Relaxed surfaces of BaAc2O4 (R-3m)

Miller indices refer to the conventional cell with roughly a = 4.0 Å, c = 28.2 Å. A slab's termination, or an adsorbate's site, needn't be the most stable one. Unless it was free, the lattice is the bulk crystal's, which may come from another functional.

A (01-15) slab (6 Ac, 3 Ba and 12 O atoms), relaxed in RPBE:
21
Lattice="4.0919 0 0 2.046 11.3955 0 0 0 23.8333" pbc="T T F"
O 4.092 3.436 7.98
Ac 2.046 2.289 8.558
Ba 4.092 9.578 8.939
O 2.046 11.226 8.983
Ac 4.092 5.587 9.311
O 2.046 7.407 9.255
O 2.046 4.344 9.887
O 2.046 1.584 10.869
Ac 4.092 0.32 11.518
O 4.092 9.725 11.809
Ba 2.046 7.722 11.917
O 4.092 5.719 12.024
Ac 2.046 3.729 12.315
O 4.092 2.464 12.964
O 2.046 11.1 13.946
Ac 4.092 9.857 14.522
O 2.046 8.038 14.579
O 2.046 4.218 14.851
Ba 4.092 5.866 14.895
Ac 4.092 1.759 15.276
O 2.046 0.613 15.853

A (01-15) slab with C added as an adsorbate (12 Ac, 6 Ba, 1 C and 24 O atoms, net moment 2 μB), relaxed in RPBE with the first 26 atoms held:
43
Lattice="8.1839 0 0 2.046 11.3955 0 0 0 23.8333" pbc="T T F"
O 4.092 3.436 6.73
O 8.184 3.436 6.73
Ac 2.046 2.289 7.308
Ac 6.138 2.289 7.308
Ba 4.092 9.578 7.689
Ba 8.184 9.578 7.689
O 2.046 11.226 7.733
O 6.138 11.226 7.733
O 2.046 7.407 8.005
O 6.138 7.407 8.005
Ac 4.092 5.587 8.061
Ac 8.184 5.587 8.061
O 2.046 4.344 8.637
O 6.138 4.344 8.637
O 2.046 1.584 9.619
O 6.138 1.584 9.619
Ac 4.092 0.32 10.268
Ac 8.184 0.32 10.268
O 4.092 9.725 10.559
O 8.184 9.725 10.559
Ba 2.046 7.722 10.667
Ba 6.138 7.722 10.667
O 4.092 5.719 10.774
O 8.184 5.719 10.774
Ac 2.046 3.729 11.065
Ac 6.138 3.729 11.065
O 4.085 2.452 11.729
O 8.19 2.481 11.701
O 6.13 11.035 12.739
O 2.04 11.156 12.728
O 6.124 7.818 13.275
O 2.016 8.115 13.345
Ac 4.008 9.918 13.369
Ac 8.253 9.924 13.371
O 6.175 4.174 13.612
O 2.029 4.157 13.663
Ba 4.087 5.769 13.767
Ba 8.23 5.837 13.758
Ac 4.082 1.743 14.041
Ac 8.178 1.865 14.037
O 2.009 0.663 14.606
O 6.159 0.669 14.604
C 6.114 8.009 14.59

A (01-15) slab (12 Ac, 6 Ba and 24 O atoms), relaxed in RPBE with the first 26 atoms held:
42
Lattice="8.1839 0 0 2.046 11.3955 0 0 0 23.8333" pbc="T T F"
O 4.092 3.436 6.73
O 8.184 3.436 6.73
Ac 2.046 2.289 7.308
Ac 6.138 2.289 7.308
Ba 4.092 9.578 7.689
Ba 8.184 9.578 7.689
O 2.046 11.226 7.733
O 6.138 11.226 7.733
O 2.046 7.407 8.005
O 6.138 7.407 8.005
Ac 4.092 5.587 8.061
Ac 8.184 5.587 8.061
O 2.046 4.344 8.637
O 6.138 4.344 8.637
O 2.046 1.584 9.619
O 6.138 1.584 9.619
Ac 4.092 0.32 10.268
Ac 8.184 0.32 10.268
O 4.092 9.725 10.559
O 8.184 9.725 10.559
Ba 2.046 7.722 10.667
Ba 6.138 7.722 10.667
O 4.092 5.719 10.774
O 8.184 5.719 10.774
Ac 2.046 3.729 11.065
Ac 6.138 3.729 11.065
O 4.092 2.462 11.715
O 8.183 2.462 11.716
O 2.039 11.098 12.695
O 6.132 11.1 12.694
O 2.003 8.026 13.334
O 6.094 8.034 13.335
Ac 4.091 9.858 13.274
Ac 8.18 9.859 13.275
O 2.047 4.213 13.603
O 6.138 4.213 13.603
Ba 4.112 5.868 13.646
Ba 8.205 5.866 13.647
Ac 4.087 1.762 14.024
Ac 8.179 1.76 14.025
O 2.043 0.61 14.604
O 6.133 0.612 14.601
